Relaxed structures: Fm-3m ZrN(100) on P63/mmc Zr(10-10)

5 cells of ZrN(100) on 3 of Zr(10-10), with [011] along [1-210]; the film is strained by −0.1% and −4.8% in the plane and +0.9% along its normal. The learned potential PET-MAD placed the film on the substrate, for up to three pairs of terminations. DFT then relaxed up to 6 Å on each side of the interface, with the rest of the substrate held and the rest of the film rigid, and the same atoms of each slab alone.

The interface (30 N and 60 Zr atoms), relaxed in r2SCAN+rVV10:
90
Lattice="3.2363 0 0 0 15.4203 0 0 0 40.32" pbc="T T F"
Zr 3.22 3.857 7.128
Zr 3.22 8.998 7.128
Zr 3.22 14.138 7.128
Zr 1.605 1.286 8.013
Zr 1.605 6.426 8.013
Zr 1.605 11.566 8.013
Zr 1.611 3.86 9.814
Zr 1.611 9 9.814
Zr 1.611 14.14 9.814
Zr 3.229 1.29 10.723
Zr 3.229 6.43 10.723
Zr 3.229 11.57 10.723
Zr 0 3.855 12.58
Zr 0 8.995 12.58
Zr 0 14.135 12.58
Zr 1.618 1.285 13.514
Zr 1.618 6.425 13.514
Zr 1.618 11.565 13.514
Zr 1.616 3.854 15.235
Zr 1.631 9.019 15.424
Zr 1.63 14.107 15.425
Zr 3.232 1.261 16.281
Zr 3.232 6.442 16.284
Zr 3.222 11.562 16.342
Zr 3.217 3.846 17.875
Zr 0.069 8.91 18.246
Zr 0.065 14.201 18.247
Zr 1.602 1.774 19.207
Zr 1.602 5.912 19.21
Zr 1.621 11.552 19.151
Zr 3.207 3.839 21.295
N 1.589 2.267 21.522
N 1.589 5.411 21.523
Zr 3.199 9.991 21.482
N 1.586 11.549 21.541
Zr 3.199 13.107 21.486
Zr 3.204 0.693 21.629
Zr 3.204 6.984 21.632
N 1.577 8.478 21.706
N 1.577 14.619 21.705
Zr 1.586 2.314 23.846
N 3.204 3.838 23.777
Zr 1.586 5.363 23.847
N 3.202 10.021 23.835
Zr 1.585 11.548 23.848
N 3.202 13.076 23.836
N 3.203 0.766 23.871
N 3.203 6.91 23.873
Zr 1.583 8.472 23.931
Zr 1.583 14.626 23.93
Zr 3.203 0.754 26.198
N 1.585 2.296 26.198
Zr 3.203 3.838 26.198
N 1.585 5.38 26.198
Zr 3.203 6.922 26.198
N 1.585 8.464 26.198
Zr 3.203 10.006 26.198
N 1.585 11.548 26.198
Zr 3.203 13.091 26.198
N 1.585 14.633 26.198
N 3.203 0.754 28.508
Zr 1.585 2.296 28.508
N 3.203 3.838 28.508
Zr 1.585 5.38 28.508
N 3.203 6.922 28.508
Zr 1.585 8.464 28.508
N 3.203 10.006 28.508
Zr 1.585 11.548 28.508
N 3.203 13.091 28.508
Zr 1.585 14.633 28.508
Zr 3.202 0.753 30.799
N 1.586 2.295 30.833
Zr 3.202 3.837 30.799
N 1.586 5.379 30.833
Zr 3.202 6.921 30.799
N 1.586 8.463 30.833
Zr 3.202 10.005 30.799
N 1.586 11.548 30.833
Zr 3.202 13.089 30.799
N 1.586 14.632 30.833
Zr 1.585 2.296 33.007
Zr 1.585 5.38 33.007
Zr 1.585 8.464 33.007
Zr 1.585 11.549 33.007
Zr 1.585 14.633 33.007
N 3.206 0.755 33.226
N 3.206 3.84 33.226
N 3.206 6.924 33.226
N 3.206 10.008 33.226
N 3.206 13.092 33.226

The strained slab of Fm-3m ZrN(100) alone (30 N and 30 Zr atoms), relaxed in r2SCAN+rVV10:
60
Lattice="3.2363 0 0 0 15.4203 0 0 0 25.6" pbc="T T F"
N 1.589 2.291 6.954
N 1.589 5.375 6.954
N 1.589 8.459 6.954
N 1.589 11.544 6.954
N 1.589 14.627 6.954
Zr 3.207 0.749 7.141
Zr 3.207 3.833 7.141
Zr 3.207 6.917 7.141
Zr 3.207 10.001 7.141
Zr 3.207 13.086 7.141
N 3.207 0.749 9.337
Zr 1.589 2.291 9.347
N 3.207 3.833 9.337
Zr 1.589 5.375 9.347
N 3.207 6.917 9.337
Zr 1.589 8.459 9.347
N 3.207 10.001 9.337
Zr 1.589 11.544 9.347
N 3.207 13.085 9.337
Zr 1.589 14.627 9.347
Zr 3.207 0.749 11.645
N 1.589 2.291 11.645
Zr 3.207 3.833 11.645
N 1.589 5.375 11.645
Zr 3.207 6.917 11.645
N 1.589 8.459 11.645
Zr 3.207 10.001 11.645
N 1.589 11.543 11.645
Zr 3.207 13.085 11.645
N 1.589 14.627 11.645
N 3.207 0.749 13.955
Zr 1.589 2.291 13.955
N 3.207 3.833 13.955
Zr 1.589 5.375 13.955
N 3.207 6.917 13.955
Zr 1.589 8.459 13.955
N 3.207 10.001 13.955
Zr 1.589 11.543 13.955
N 3.207 13.085 13.955
Zr 1.589 14.627 13.955
Zr 3.206 0.748 16.247
Zr 3.206 3.832 16.247
Zr 3.206 6.916 16.247
Zr 3.206 10 16.247
Zr 3.206 13.084 16.247
N 1.59 2.29 16.281
N 1.59 5.374 16.281
N 1.59 8.458 16.281
N 1.59 11.543 16.281
N 1.59 14.627 16.281
Zr 1.589 2.291 18.454
Zr 1.589 5.375 18.454
Zr 1.589 8.46 18.454
Zr 1.589 11.544 18.454
Zr 1.589 14.628 18.454
N 3.21 0.75 18.674
N 3.21 3.834 18.674
N 3.21 6.919 18.674
N 3.21 10.003 18.674
N 3.21 13.087 18.674
